Relaxed crystal structures

SiO2 (Ama2), relaxed in r2SCAN:
{"group": "Ama2", "cell": {"a": 8.295, "b": 8.791, "c": 4.977}, "sites": [["Si", "8c", 0.0627, 0.3355, 0], ["O", "4b", 0.25, 0.3429, 0.0843], ["O", "4a", 0, 0, 0.4013], ["O", "8c", 0.9581, 0.2841, 0.2572]]}

BeO (P63mc), relaxed in r2SCAN:
{"group": "P6_3mc", "cell": {"a": 2.687, "c": 8.753}, "sites": [["Be", "2a", 0, 0, 0], ["Be", "2b", "1/3", "2/3", 0.2506], ["O", "2a", 0, 0, 0.1884], ["O", "2b", "1/3", "2/3", 0.4385]]}
